Relaxed crystal structures

BaMg2Te3 (P-3m1), relaxed in r2SCAN:
{"group": "P-3m1", "cell": {"a": 4.45, "c": 11.057}, "sites": [["Ba", "1a", 0, 0, 0], ["Mg", "2d", "1/3", "2/3", 0.3481], ["Te", "1b", 0, 0, 0.5], ["Te", "2d", "1/3", "2/3", 0.7943]]}

BaMg2Te3 (Immm), relaxed in r2SCAN:
{"group": "Immm", "cell": {"a": 4.522, "b": 5.982, "c": 14.789}, "sites": [["Ba", "2a", 0, 0, 0], ["Mg", "4i", 0, 0, 0.31], ["Te", "2c", 0.5, 0.5, 0], ["Te", "4j", 0.5, 0, 0.1942]]}

CaMg2Te3 (Imm2), no spin, relaxed in r2SCAN:
{"group": "Imm2", "cell": {"a": 4.32, "b": 12.89, "c": 7.392}, "sites": [["Ca", "2a", 0, 0, 0], ["Mg", "4d", 0, 0.2934, 0.2689], ["Te", "2b", 0, 0.5, 0.1778], ["Te", "4d", 0, 0.3245, 0.647]]}

BaMg2Te3 (Pmn21), relaxed in r2SCAN:
{"group": "Pmn2_1", "cell": {"a": 4.749, "b": 78.065, "c": 7.251}, "sites": [["Ba", "2a", 0, 0.0165, -0.0012], ["Te", "2a", 0, 0.0162, 0.4988], ["Ba", "2a", 0, 0.9511, -0.0012], ["Te", "2a", 0, 0.9507, 0.4988], ["Ba", "2a", 0, 0.0821, -0.0012], ["Te", "2a", 0, 0.0815, 0.4988], ["Ba", "2a", 0, 0.8859, -0.0011], ["Te", "2a", 0, 0.8849, 0.4988], ["Ba", "2a", 0, 0.1478, 0], ["Te", "2a", 0, 0.1462, 0.4986], ["Ba", "2a", 0, 0.8209, 0.0034], ["Te", "2a", 0, 0.8176, 0.4948], ["Mg", "2a", 0, 0.2043, 0.0688], ["Te", "2a", 0, 0.2081, 0.4449], ["Mg", "2a", 0, 0.2414, 0.5596], ["Te", "2a", 0, 0.2385, 0.9445], ["Mg", "2a", 0, 0.7446, 0.56], ["Te", "2a", 0, 0.7428, 0.9442], ["Mg", "2a", 0, 0.7089, 0.0608], ["Te", "2a", 0, 0.71, 0.4459], ["Mg", "2a", 0, 0.3066, 0.0592], ["Te", "2a", 0, 0.3069, 0.4444], ["Mg", "2a", 0, 0.341, 0.5604], ["Te", "2a", 0, 0.3409, 0.9454], ["Mg", "2a", 0, 0.6427, 0.5595], ["Te", "2a", 0, 0.643, 0.9446], ["Mg", "2a", 0, 0.6089, 0.0602], ["Te", "2a", 0, 0.6085, 0.445], ["Mg", "2a", 0, 0.4077, 0.0598], ["Te", "2a", 0, 0.4071, 0.4447], ["Mg", "2a", 0, 0.4413, 0.56], ["Te", "2a", 0, 0.442, 0.9449], ["Mg", "2a", 0, 0.5419, 0.5599], ["Te", "2a", 0, 0.5426, 0.9447], ["Mg", "2a", 0, 0.5084, 0.0599], ["Te", "2a", 0, 0.5077, 0.4448]]}

BaMg2Te3 (P-4m2), relaxed in r2SCAN:
{"group": "P-4m2", "cell": {"a": 4.397, "c": 10.865}, "sites": [["Ba", "1d", 0, 0, 0.5], ["Mg", "2g", 0, 0.5, 0.155], ["Te", "1a", 0, 0, 0], ["Te", "2f", 0.5, 0.5, 0.3177]]}

BaMg2Te3 (C2/m), relaxed in r2SCAN:
{"group": "C2/m", "cell": {"a": 18.851, "b": 4.45, "c": 9.494, "beta": 104.11}, "sites": [["Ba", "4i", 0.1466, 0, 0.5744], ["Mg", "4i", 0.1745, 0, 0.0825], ["Mg", "4i", 0.0026, 0.5, 0.1994], ["Te", "4i", 0.3371, 0, 0.131], ["Te", "4i", 0.1644, 0.5, 0.2907], ["Te", "2a", 0, 0, 0], ["Te", "2d", 0, 0.5, 0.5]]}

MgTe (Fm-3m), no spin, relaxed in r2SCAN:
{"group": "Fm-3m", "cell": {"a": 5.951}, "sites": [["Mg", "4a", 0, 0, 0], ["Te", "4b", 0.5, 0.5, 0.5]]}

BaMg2Te3 (C2/m), relaxed in r2SCAN:
{"group": "C2/m", "cell": {"a": 16.807, "b": 4.69, "c": 13.035, "beta": 116.48}, "sites": [["Ba", "4i", 0.1063, 0, 0.3522], ["Mg", "4i", 0.2971, 0.5, 0.2887], ["Mg", "4i", 0.9194, 0.5, 0.067], ["Te", "4i", 0.8804, 0, 0.1489], ["Te", "4i", 0.3394, 0, 0.4274], ["Te", "4i", 0.1116, 0.5, 0.1608]]}

BaMg2Te3 (Cc), relaxed in r2SCAN:
{"group": "Cc", "cell": {"a": 12.523, "b": 12.526, "c": 22.395, "beta": 98.03}, "sites": [["Ba", "4a", 0, 0.0503, 0], ["Ba", "4a", 0.0816, 0.3253, 0.3289], ["Ba", "4a", 0.2501, 0.2983, 0.0008], ["Ba", "4a", 0.3326, 0.0761, 0.3282], ["Mg", "4a", 0.1134, 0.3074, 0.517], ["Mg", "4a", 0.1506, 0.4381, 0.1566], ["Mg", "4a", 0.1541, 0.0632, 0.6724], ["Mg", "4a", 0.1872, 0.3178, 0.8117], ["Mg", "4a", 0.3607, 0.0595, 0.5173], ["Mg", "4a", 0.4043, 0.1878, 0.1645], ["Mg", "4a", 0.4026, 0.3126, 0.6645], ["Mg", "4a", 0.4342, 0.4348, 0.312], ["Te", "4a", 0.0075, 0.1798, 0.5927], ["Te", "4a", 0.0116, 0.3032, 0.0813], ["Te", "4a", 0.0435, 0.445, 0.7359], ["Te", "4a", 0.0488, 0.2223, 0.8843], ["Te", "4a", 0.053, 0.0718, 0.2477], ["Te", "4a", 0.1874, 0.152, 0.4426], ["Te", "4a", 0.2525, 0.0651, 0.0929], ["Te", "4a", 0.2666, 0.4418, 0.582], ["Te", "4a", 0.2884, 0.3099, 0.2364], ["Te", "4a", 0.2976, 0.4725, 0.8865], ["Te", "4a", 0.3078, 0.183, 0.7469], ["Te", "4a", 0.4381, 0.0969, 0.9445]]}
